Relaxed structures from a DFT study of these cases:
- an O vacancy near the interface of amorphous Al2O3 on amorphous In3GaZn2O8
- an O vacancy with 2 N in place of 2 O beside it near the interface of amorphous Al2O3 on amorphous In3GaZn2O8

They can include metastable forms and reference structures, such as a clean host or a free molecule. Learned potentials proposed many of the starting structures, and made any amorphous part.

A periodic cell (Al52Ga10In30N2O155Zn20, charge +1, net moment 1 μB), relaxed in r2SCAN:
269
Lattice="11 0 0 0 11 0 0 0 26.1985" pbc="T T T"
O 0.35 10.125 0.212
In 8.271 3.506 0.339
O 7.529 9.451 0.262
In 2.521 3.768 0.61
O 5.55 7.117 0.599
Zn 6.904 0.213 0.825
Zn 3.558 0.382 0.773
O 9.24 5.185 0.987
Ga 5.721 5.232 1.056
In 3.485 7.459 1.113
In 9.402 9.164 1.103
O 5.951 3.186 1.165
O 1.345 7.777 1.19
O 3.839 5.221 1.423
In 0.091 6.079 1.424
Zn 0.03 2.489 1.603
O 9.165 2.269 1.72
O 3.269 9.715 1.733
O 3.283 2.079 1.904
Zn 1.333 9.761 1.958
O 1.034 4.016 2.285
O 9.431 7.514 2.404
O 5.842 0.122 2.45
O 0.85 0.848 2.575
O 8.838 10.581 2.562
Zn 8.448 5.747 2.677
In 5.301 2.138 2.816
O 6.52 5.64 2.758
O 3.968 7.294 3.178
Zn 4.095 5.214 3.412
Ga 10.311 0.155 3.51
Ga 2.333 1.595 3.454
Zn 8.853 2.79 3.525
In 4.287 9.523 3.546
O 0.572 6.56 3.622
O 0.214 9.49 3.606
O 7.142 2.018 3.939
O 9.436 4.561 4.02
Ga 10.174 7.772 4.106
In 7.262 10.731 4.118
O 4.682 3.564 4.232
O 3.62 0.481 4.254
In 0.638 4.492 4.321
Zn 2.323 7.177 4.287
O 6.124 8.987 4.273
In 6.388 6.933 4.547
O 10.011 1.555 4.626
O 2.642 5.342 4.839
O 1.771 2.626 4.876
O 8.514 7.184 4.995
O 2.946 8.809 5.184
Zn 1.159 9.528 5.342
O 8.86 10.183 5.508
In 6.329 2.966 5.623
O 6.833 5.059 5.678
O 10.847 8.141 5.867
Zn 4.379 0.563 6.026
O 6.474 0.596 6.036
In 3.174 3.902 6.15
In 8.947 5.081 6.051
O 0.107 4.859 6.346
O 5.137 6.988 6.271
In 8.976 1.064 6.41
Zn 1.185 1.613 6.453
O 4.553 2.412 6.638
O 8.163 3.044 6.741
In 8.867 8.482 6.822
O 1.162 10.733 6.808
Zn 0.386 6.633 7.045
In 3.906 8.369 7.087
Zn 5.856 5.553 7.313
O 10.556 2.092 7.374
O 9.361 6.534 7.599
O 4.323 10.404 7.603
O 2.111 2.842 7.698
O 1.81 7.856 7.797
O 7.151 8.852 7.96
O 4.167 4.736 8.063
In 6.449 10.88 8.058
Ga 0.937 9.563 8.181
O 8.388 0.679 8.414
In 4.006 2.604 8.708
O 10.182 9.245 8.69
In 7.847 2.912 8.889
O 6.843 4.909 8.892
O 5.989 1.856 8.977
In 0.408 3.207 9.006
Zn 8.65 5.733 9.207
O 4.359 8.135 9.242
O 9.555 4.042 9.444
Zn 2.338 7.599 9.72
O 0.045 1.252 9.776
O 1.855 9.703 9.793
In 6.564 8.263 9.881
In 3.972 10.192 9.887
In 4.84 5.23 10.011
O 3.314 1.17 10.053
In 9.309 0.283 10.236
O 6.077 10.315 10.185
O 1.908 3.855 10.293
O 8.514 7.358 10.329
Ga 10.14 8.239 10.267
O 0.488 7.029 10.411
Zn 1.533 0.478 10.615
O 4.601 3.342 10.835
Zn 5.999 1.69 10.948
O 8.06 1.88 10.903
O 3.137 6.329 11.003
O 6.016 6.55 11.043
Ga 2.941 2.815 11.537
In 1.201 5.443 11.524
O 9.969 9.685 11.475
O 3.69 9.548 12.044
Zn 7.969 6.593 12.069
In 4.481 7.534 12.135
O 10.955 3.715 12.234
O 1.984 1.378 12.261
In 9.041 2.927 12.445
O 7.973 4.782 12.533
O 6.235 8.59 12.543
O 5.398 1.23 12.7
Zn 5.568 10.36 12.878
O 2.608 4.098 12.958
O 10.004 1.088 13.223
Ga 9.929 9.192 13.312
O 8.736 7.813 13.358
Ga 0.781 1.201 13.617
Al 0.954 3.966 13.65
O 0.574 8.332 13.707
In 2.449 9.259 13.659
O 0.642 5.645 13.793
O 5.485 4.027 14.024
O 3.571 7.212 13.963
Ga 5.973 2.197 14.148
Al 7.228 4.5 14.104
Zn 3.856 5.066 14.1
N 7.827 2.684 14.314
In 6.971 8.162 14.484
O 1.407 10.814 14.571
O 0.895 2.671 14.749
O 6.328 10.192 14.718
Al 0.571 6.971 14.877
O 9.461 10.012 14.922
In 9.025 1.151 15.232
N 7.267 5.954 15.21
O 3.028 9.221 15.69
O 5.272 1.572 15.822
O 10.152 7.262 15.883
Al 3.6 7.523 15.923
O 4.022 5.699 16.015
O 1.851 6.723 16.052
O 5.51 7.688 16.067
Al 6.09 0.006 16.233
Al 8.613 6.483 16.349
Al 9.784 8.992 16.325
Al 1.837 10.425 16.294
O 2.91 3.449 16.356
Al 5.763 5.83 16.395
Al 1.189 2.577 16.543
O 10.338 2.042 16.71
Al 2.331 5.109 16.727
O 7.753 0.342 16.803
O 8.136 8.284 16.755
O 2.008 1.06 16.889
Al 4.5 2.828 16.895
O 0.301 9.672 16.984
O 0.575 4.255 17.074
O 5.744 4.123 17.173
O 8.846 5.073 17.39
O 5.444 9.859 17.432
Al 9.782 3.544 17.479
Al 6.482 8.3 17.513
O 8.039 2.817 17.899
O 3.757 7.716 17.9
O 6.669 6.371 17.959
Al 7.252 4.375 18.101
O 2.569 10.201 18.217
Al 7.88 1.156 18.369
O 4.205 1.96 18.399
Al 4.059 9.36 18.399
O 2.474 5.286 18.474
Al 2.521 1.09 18.703
Al 0.81 9.588 18.718
O 1.393 2.531 18.817
Al 2.658 6.925 19.012
Al 1.058 4.338 19.119
O 6.456 0.552 19.229
O 1.284 7.966 19.216
O 10.166 3.469 19.267
O 6.768 8.521 19.265
O 10.119 9.066 19.315
O 9.304 0.833 19.385
O 10.976 5.722 19.496
O 0.772 0.176 19.595
Al 10.858 1.807 19.567
Al 7.176 6.788 19.703
Al 5.04 1.507 19.939
O 7.482 4.716 19.863
Al 10.627 7.417 19.962
Al 9.39 5.017 20.062
O 8.879 6.794 20.069
O 4.495 9.332 20.18
Al 6.344 9.966 20.341
Al 9.441 10.321 20.308
O 3.342 0.848 20.382
O 3.406 6.756 20.584
O 5.862 2.818 20.937
O 1.803 4.292 20.912
O 5.89 6.368 20.864
O 7.937 10.174 21.12
O 0.395 1.886 21.304
Al 6.072 4.62 21.311
Al 4.793 7.742 21.334
O 5.519 0.338 21.433
Al 0.907 0.174 21.5
Al 3.751 10.46 21.517
O 2.035 9.817 21.578
Al 2.911 5.469 21.666
O 0.119 7.4 21.673
O 9.75 4.654 21.756
O 10.372 10.383 21.782
O 6.147 8.743 21.993
Al 1.348 3.072 22.107
O 4.331 4.542 22.205
Al 6.41 1.678 22.268
Al 1.676 8.143 22.429
Al 0.125 5.745 22.603
O 3.598 8.287 22.602
O 8.099 2.151 22.683
Al 7.539 9.495 22.699
O 7.13 4.777 22.815
O 1.9 6.305 22.832
Al 8.687 3.875 22.93
O 2.749 2.369 22.98
O 0.669 4.048 23.343
O 3.928 10.884 23.343
O 0.964 0.411 23.468
Al 4.104 3.371 23.517
O 8.973 8.849 23.515
Al 10.434 9.976 23.481
O 7.014 10.993 23.647
O 5.549 2.35 23.687
Al 2.603 0.852 23.905
O 0.731 8.794 23.896
O 10.071 5.917 24.011
O 4.999 6.42 24.029
Al 8.351 1.262 24.249
Al 6.531 5.716 24.228
Al 4.114 7.871 24.223
Al 5.359 10.754 24.388
Al 9.274 7.356 24.505
O 9.771 0.285 24.599
O 9.256 3.437 24.567
O 7.555 7.053 24.849
O 5.362 9.05 24.831
Al 10.948 4.059 24.936
O 3.975 3.386 25.291
Al 0.457 0.7 25.377
O 2.8 8.04 25.365
O 2.282 0.74 25.589
Al 5.646 2.583 25.61
O 6.542 4.553 25.563
O 7.41 1.75 25.671
Al 1.008 8.438 25.661
O 5.141 0.746 25.846
O 0.346 2.444 25.836
Al 6.539 8.165 25.829
O 10.244 7.828 25.887
O 1.017 5.03 25.985

A periodic cell (Al52Ga10In30N2O155Zn20, charge +2), relaxed in HSE06:
269
Lattice="11 0 0 0 11 0 0 0 26.1985" pbc="T T T"
O 0.329 10.063 0.204
O 7.523 9.456 0.265
In 8.255 3.509 0.381
In 2.567 3.782 0.633
O 5.54 7.154 0.594
Zn 6.895 0.215 0.812
Zn 3.574 0.369 0.766
O 9.226 5.175 1.015
Ga 5.739 5.279 1.042
In 3.482 7.471 1.09
O 1.333 7.712 1.148
In 9.375 9.109 1.094
O 5.983 3.204 1.158
O 3.865 5.23 1.414
In 0.087 6.028 1.394
Zn 0.059 2.466 1.593
O 9.191 2.273 1.726
O 3.269 9.697 1.739
O 3.306 2.072 1.907
Zn 1.332 9.711 1.938
O 1.035 4.03 2.268
O 9.447 7.503 2.421
O 5.856 0.147 2.464
O 0.864 0.828 2.552
O 8.855 10.523 2.59
Zn 8.453 5.744 2.704
In 5.345 2.153 2.801
O 6.513 5.675 2.771
O 3.964 7.296 3.144
Ga 2.349 1.556 3.44
Zn 4.145 5.21 3.401
Ga 10.335 0.137 3.477
Zn 8.889 2.751 3.545
In 4.298 9.5 3.544
O 0.581 6.554 3.633
O 0.243 9.475 3.617
O 7.164 2.008 3.959
O 9.442 4.539 4.03
Ga 10.203 7.771 4.113
O 4.714 3.54 4.228
O 6.145 8.981 4.236
In 7.276 10.738 4.155
O 3.564 0.413 4.276
In 0.647 4.496 4.31
Zn 2.348 7.145 4.26
O 10.032 1.498 4.63
In 6.42 6.947 4.572
O 1.77 2.613 4.837
O 2.675 5.315 4.825
O 8.534 7.177 5.024
O 2.991 8.742 5.197
Zn 1.215 9.502 5.332
In 6.364 2.924 5.642
O 8.8 10.205 5.622
O 6.853 5.032 5.698
O 10.835 8.166 5.899
Zn 4.359 0.559 6.03
O 6.401 0.57 6.028
In 8.961 5.074 6.042
In 3.188 3.832 6.068
O 0.096 4.885 6.316
O 5.248 7.045 6.336
Zn 1.185 1.587 6.431
In 9.107 1.081 6.487
O 4.576 2.423 6.646
O 8.173 3.018 6.802
In 8.851 8.461 6.829
O 1.333 10.68 6.8
Zn 0.402 6.637 7.024
In 3.921 8.361 7.094
Zn 5.869 5.515 7.316
O 10.665 1.805 7.538
O 9.369 6.514 7.641
O 4.338 10.385 7.627
O 2.14 2.878 7.657
O 1.825 7.859 7.822
In 6.447 10.875 8.04
O 4.221 4.756 8.128
O 7.218 8.874 8.067
Ga 0.951 9.562 8.162
O 8.351 0.672 8.473
In 3.991 2.646 8.7
O 10.21 9.316 8.802
In 7.813 2.856 8.903
In 0.38 3.028 8.948
O 6.894 4.876 8.947
O 5.945 1.837 8.984
Zn 8.685 5.689 9.233
O 4.373 8.174 9.285
O 9.565 3.955 9.716
Zn 2.397 7.654 9.726
O 1.834 9.792 9.787
In 3.941 10.252 9.834
In 6.581 8.306 9.947
In 4.949 5.228 10.039
O 3.236 1.218 10.057
In 9.273 0.2 10.248
O 6.024 10.332 10.226
O 1.824 3.684 10.296
Ga 10.174 8.203 10.298
O 8.553 7.305 10.409
O 10.83 1.504 10.458
O 0.582 7.069 10.466
Zn 1.452 0.505 10.672
O 4.599 3.359 10.826
O 8.013 1.846 10.949
Zn 6.001 1.738 10.969
O 3.234 6.322 10.97
O 6.059 6.582 11.135
In 1.376 5.38 11.344
Ga 2.981 2.732 11.534
O 9.936 9.578 11.594
In 9.475 3.075 11.848
Zn 7.936 6.45 12.089
O 3.576 9.527 12.053
In 4.481 7.58 12.155
O 2.005 1.368 12.344
O 10.975 4.371 12.543
O 8.056 4.584 12.548
O 6.167 8.716 12.601
O 5.182 1.319 12.676
Zn 5.338 10.44 12.815
O 2.634 4.16 12.879
O 9.96 1.451 13.296
Ga 9.918 8.905 13.355
O 8.58 7.638 13.504
Ga 0.755 1.205 13.649
In 2.336 9.165 13.656
Al 1.122 4.044 13.819
O 0.532 8.03 13.805
O 5.454 4.043 13.966
Al 7.214 4.338 14.041
O 3.505 7.244 13.95
Zn 3.831 5.137 14.08
Ga 5.701 2.166 14.189
N 7.581 2.553 14.547
In 7.025 8.605 14.499
O 1.21 10.687 14.528
O 6.239 10.49 14.674
O 1.017 2.628 14.756
O 9.37 9.911 14.849
O 1.255 5.355 14.9
In 9.039 1.127 15.221
Al 0.66 6.955 15.243
N 7.319 5.653 15.361
O 3.101 9.324 15.612
O 5.166 1.645 15.916
Al 3.64 7.611 15.936
O 5.628 7.657 15.899
O 3.989 5.761 15.975
O 10.123 7.244 16.049
Al 6.053 0.116 16.288
Al 1.83 10.428 16.26
O 2.874 3.491 16.397
Al 5.702 5.803 16.441
O 1.929 7.078 16.432
Al 9.757 9.009 16.351
Al 8.549 6.513 16.512
O 10.315 2.04 16.641
Al 1.196 2.582 16.571
Al 2.213 5.178 16.596
O 8.069 8.329 16.679
O 7.761 0.319 16.789
O 2.008 1.048 16.87
Al 4.403 2.882 17.006
O 0.281 9.695 16.953
O 0.51 4.216 17.165
O 5.679 4.157 17.261
O 8.8 5.014 17.399
O 5.435 9.856 17.364
Al 9.78 3.506 17.491
Al 6.42 8.296 17.498
O 8.003 2.762 17.86
O 6.725 6.427 17.883
O 3.971 7.733 17.9
Al 7.235 4.299 18.127
O 2.573 10.173 18.177
Al 7.879 1.115 18.376
O 2.479 5.287 18.38
Al 4.088 9.398 18.413
O 4.161 1.963 18.466
Al 2.486 1.06 18.728
Al 0.823 9.571 18.692
O 1.364 2.504 18.796
Al 2.703 6.928 18.89
Al 1.091 4.336 19.062
O 6.422 0.539 19.19
O 1.32 7.957 19.18
O 6.752 8.524 19.238
O 10.1 3.417 19.272
O 10.134 9.042 19.265
O 9.317 0.791 19.353
O 10.985 5.69 19.459
O 0.791 0.161 19.569
Al 10.849 1.796 19.583
Al 7.179 6.789 19.688
O 7.459 4.726 19.842
Al 10.658 7.388 19.911
Al 5.027 1.503 19.987
Al 9.395 4.997 20.014
O 8.894 6.777 19.961
O 4.497 9.35 20.171
Al 6.338 9.964 20.343
Al 9.456 10.283 20.284
O 3.317 0.823 20.406
O 3.416 6.75 20.508
O 5.9 6.372 20.849
O 1.826 4.268 20.866
O 5.869 2.818 20.958
O 7.945 10.17 21.083
O 0.419 1.866 21.295
Al 6.067 4.621 21.334
Al 4.788 7.738 21.3
O 5.531 0.352 21.416
Al 0.928 0.156 21.492
Al 3.749 10.44 21.523
Al 2.904 5.478 21.606
O 0.095 7.401 21.628
O 2.036 9.787 21.561
O 9.763 4.648 21.691
O 10.385 10.37 21.749
O 6.14 8.768 21.958
Al 1.353 3.079 22.08
O 4.321 4.563 22.2
Al 6.453 1.673 22.306
Al 1.652 8.127 22.393
Al 0.075 5.745 22.561
O 3.592 8.261 22.57
O 8.119 2.249 22.686
Al 7.518 9.55 22.682
O 7.132 4.827 22.826
O 1.861 6.287 22.771
O 2.734 2.396 23.003
Al 8.735 4.008 22.971
O 0.621 4.037 23.313
O 3.935 10.896 23.318
O 0.983 0.384 23.442
Al 4.105 3.39 23.518
O 8.939 8.881 23.494
Al 10.414 9.973 23.451
O 7.002 0.067 23.584
O 5.545 2.369 23.691
Al 2.608 0.853 23.89
O 9.865 5.892 23.855
O 0.696 8.767 23.867
O 4.979 6.437 24.05
Al 6.515 5.75 24.235
Al 4.108 7.898 24.203
Al 8.471 1.441 24.26
Al 5.374 10.798 24.359
Al 9.227 7.37 24.454
O 9.791 0.3 24.567
O 9.292 3.347 24.585
O 7.523 7.096 24.841
O 5.358 9.088 24.8
Al 0.021 3.865 24.939
O 3.984 3.391 25.298
O 2.788 8.046 25.344
Al 0.483 0.608 25.362
O 2.3 0.645 25.564
Al 5.66 2.589 25.6
O 6.562 4.596 25.576
Al 0.984 8.402 25.631
O 7.424 1.777 25.663
O 5.158 0.757 25.84
O 0.388 2.333 25.837
O 10.221 7.782 25.843
Al 6.516 8.199 25.811
O 0.995 4.934 25.959

A periodic cell (Al52Ga10In30N2O155Zn20, charge +2, net moment 2 μB), relaxed in HSE06:
269
Lattice="11 0 0 0 11 0 0 0 26.1985" pbc="T T T"
O 0.301 10.056 0.215
O 7.52 9.462 0.267
In 8.229 3.514 0.398
In 2.558 3.787 0.646
O 5.516 7.159 0.568
Zn 6.89 0.219 0.813
Zn 3.554 0.371 0.759
O 9.204 5.179 1.018
Ga 5.728 5.292 1.038
In 3.464 7.476 1.094
O 1.316 7.712 1.146
In 9.371 9.108 1.092
O 5.978 3.213 1.16
O 3.857 5.237 1.414
In 0.07 6.029 1.398
Zn 0.05 2.459 1.61
O 9.183 2.274 1.725
O 3.26 9.701 1.738
O 3.299 2.073 1.901
Zn 1.325 9.71 1.94
O 1.028 4.026 2.27
O 9.452 7.5 2.414
O 5.855 0.147 2.465
O 0.863 0.824 2.556
O 8.853 10.524 2.59
Zn 8.442 5.751 2.711
In 5.339 2.151 2.803
O 6.5 5.693 2.766
O 3.963 7.304 3.138
Ga 2.347 1.557 3.439
Zn 4.161 5.225 3.403
Ga 10.33 0.134 3.486
Zn 8.89 2.759 3.544
In 4.305 9.508 3.536
O 0.587 6.554 3.629
O 0.241 9.474 3.614
O 7.164 2.014 3.952
O 9.445 4.548 4.026
Ga 10.208 7.773 4.11
O 4.719 3.548 4.225
O 6.148 8.986 4.236
In 7.28 10.742 4.155
O 3.579 0.427 4.267
In 0.655 4.5 4.312
Zn 2.353 7.151 4.264
O 10.042 1.513 4.622
In 6.429 6.959 4.585
O 1.779 2.619 4.834
O 2.683 5.322 4.824
O 8.542 7.188 5.018
O 3.006 8.752 5.189
Zn 1.227 9.504 5.32
In 6.373 2.929 5.639
O 8.823 10.218 5.607
O 6.858 5.04 5.692
O 10.853 8.168 5.887
Zn 4.366 0.562 6.026
O 6.409 0.576 6.022
In 8.969 5.081 6.038
In 3.202 3.835 6.059
O 0.108 4.882 6.318
O 5.245 7.046 6.341
Zn 1.201 1.594 6.429
In 9.125 1.093 6.48
O 4.586 2.425 6.642
O 8.188 3.026 6.791
In 8.88 8.482 6.834
O 1.369 10.69 6.779
Zn 0.415 6.642 7.015
In 3.936 8.379 7.095
Zn 5.877 5.518 7.317
O 10.686 1.794 7.545
O 9.384 6.52 7.618
O 4.346 10.398 7.628
O 2.153 2.891 7.653
O 1.849 7.87 7.802
O 7.22 8.879 8.044
In 6.457 10.884 8.037
O 4.241 4.748 8.14
Ga 0.979 9.579 8.144
O 8.361 0.684 8.454
In 4.003 2.644 8.698
O 10.231 9.308 8.739
In 7.823 2.868 8.895
In 0.396 3.056 8.931
O 6.919 4.875 8.929
O 5.953 1.849 8.99
Zn 8.706 5.702 9.212
O 4.378 8.202 9.311
O 9.589 3.977 9.694
Zn 2.405 7.654 9.699
O 1.843 9.815 9.777
In 6.61 8.321 9.941
In 3.962 10.275 9.851
In 4.987 5.198 10.046
O 3.244 1.236 10.064
In 9.292 0.242 10.227
O 6.058 10.352 10.207
O 1.841 3.709 10.295
Ga 10.198 8.238 10.27
O 0.595 7.086 10.441
O 8.581 7.337 10.354
O 10.85 1.548 10.451
Zn 1.456 0.529 10.663
O 8.033 1.869 10.924
O 4.622 3.347 10.87
O 3.239 6.31 10.94
Zn 6.022 1.722 10.983
O 6.085 6.576 11.095
In 1.378 5.404 11.343
Ga 2.974 2.764 11.537
O 9.998 9.658 11.525
In 9.498 3.09 11.828
Zn 8.006 6.46 12.037
O 3.627 9.579 12.027
In 4.47 7.602 12.059
O 2.017 1.385 12.353
O 10.999 4.383 12.538
O 8.077 4.586 12.487
O 6.171 8.671 12.553
O 5.338 1.297 12.751
O 2.656 4.176 12.909
Zn 5.466 10.418 12.912
O 9.964 1.474 13.28
O 8.675 7.741 13.333
Ga 9.948 9.027 13.31
In 2.354 9.294 13.584
Ga 0.755 1.248 13.655
O 0.59 8.124 13.711
Al 1.131 4.067 13.831
O 3.546 7.25 13.89
O 5.517 4.103 14.026
Al 7.262 4.464 14.02
Zn 3.892 5.138 14.103
Ga 5.79 2.244 14.227
In 6.927 8.239 14.451
O 1.232 10.743 14.54
N 7.657 2.673 14.592
O 6.255 10.23 14.75
O 0.985 2.66 14.783
O 9.452 9.995 14.837
O 1.208 5.402 14.889
N 7.508 6.085 14.916
Al 0.684 7.042 15.139
In 9.049 1.151 15.22
O 3.136 9.36 15.548
Al 3.578 7.617 15.722
O 5.207 1.649 15.925
O 10.152 7.306 15.93
O 3.818 5.769 15.985
O 5.508 7.596 16.072
Al 6.046 0.049 16.27
Al 9.766 9.047 16.305
Al 1.846 10.413 16.264
O 2.828 3.494 16.422
Al 8.614 6.534 16.355
O 1.902 7.193 16.371
Al 1.174 2.579 16.611
Al 2.104 5.202 16.58
O 10.289 2.057 16.683
O 8.118 8.315 16.706
O 7.737 0.349 16.78
O 1.995 1.029 16.897
Al 4.365 2.884 17.017
O 0.282 9.702 16.951
Al 5.11 6.063 17.139
O 0.468 4.25 17.152
O 8.741 5.068 17.304
O 5.502 4.286 17.42
O 5.427 9.824 17.412
Al 9.72 3.553 17.465
Al 6.516 8.342 17.509
O 7.922 2.84 17.838
O 6.67 6.43 17.991
Al 7.178 4.415 18.1
O 4.034 7.509 18.056
O 2.591 10.08 18.144
Al 7.842 1.175 18.353
O 2.424 5.294 18.376
Al 4.093 9.273 18.424
O 4.135 1.95 18.469
Al 2.472 1.043 18.73
Al 0.814 9.559 18.678
O 1.343 2.519 18.769
Al 2.635 6.881 19.011
Al 1.028 4.339 19.061
O 6.415 0.56 19.195
O 10.076 3.442 19.244
O 1.299 7.956 19.21
O 9.292 0.811 19.325
O 6.792 8.555 19.259
O 10.123 9.052 19.277
O 10.939 5.712 19.446
O 0.804 0.169 19.523
Al 10.824 1.804 19.538
O 7.465 4.74 19.848
Al 7.179 6.825 19.754
Al 10.624 7.403 19.942
Al 5.01 1.497 19.987
Al 9.365 5.004 20.043
O 8.878 6.796 20.063
O 4.487 9.309 20.184
Al 6.325 9.98 20.347
Al 9.42 10.303 20.267
O 3.295 0.802 20.405
O 3.368 6.726 20.601
O 1.776 4.288 20.89
O 5.866 6.362 20.857
O 5.854 2.812 20.966
O 7.925 10.208 21.098
O 0.4 1.865 21.254
Al 6.059 4.609 21.342
O 5.508 0.343 21.414
Al 4.775 7.724 21.354
Al 0.917 0.157 21.455
O 2.009 9.779 21.547
Al 3.728 10.417 21.525
O 0.105 7.383 21.646
O 9.778 4.619 21.695
Al 2.872 5.452 21.689
O 10.372 10.379 21.72
O 6.144 8.755 21.967
Al 1.308 3.069 22.082
O 4.303 4.537 22.226
Al 6.452 1.663 22.31
Al 1.641 8.128 22.413
Al 0.064 5.735 22.58
O 3.571 8.304 22.589
O 8.105 2.273 22.703
Al 7.508 9.562 22.689
O 7.121 4.839 22.828
O 1.841 6.286 22.845
O 2.699 2.384 22.999
Al 8.737 4.048 23.002
O 0.601 4.024 23.336
O 3.915 10.899 23.315
O 0.95 0.387 23.418
Al 10.41 9.997 23.43
Al 4.082 3.353 23.524
O 8.938 8.894 23.485
O 6.984 0.077 23.58
O 5.524 2.342 23.697
O 9.795 5.879 23.826
Al 2.574 0.835 23.877
O 0.684 8.784 23.869
O 4.972 6.478 23.989
Al 6.492 5.768 24.227
Al 4.097 7.928 24.217
Al 8.472 1.471 24.27
Al 9.206 7.377 24.441
Al 5.356 10.824 24.357
O 9.777 0.309 24.566
O 9.285 3.342 24.608
O 7.502 7.114 24.834
O 5.344 9.113 24.81
Al 0.018 3.834 24.965
O 3.964 3.38 25.301
O 2.772 8.054 25.35
Al 0.461 0.595 25.373
O 2.276 0.607 25.55
Al 5.644 2.59 25.606
O 6.532 4.609 25.566
Al 0.966 8.401 25.63
O 7.409 1.783 25.667
O 10.21 7.768 25.829
Al 6.504 8.216 25.81
O 5.143 0.764 25.851
O 0.389 2.314 25.854
O 0.976 4.927 25.967
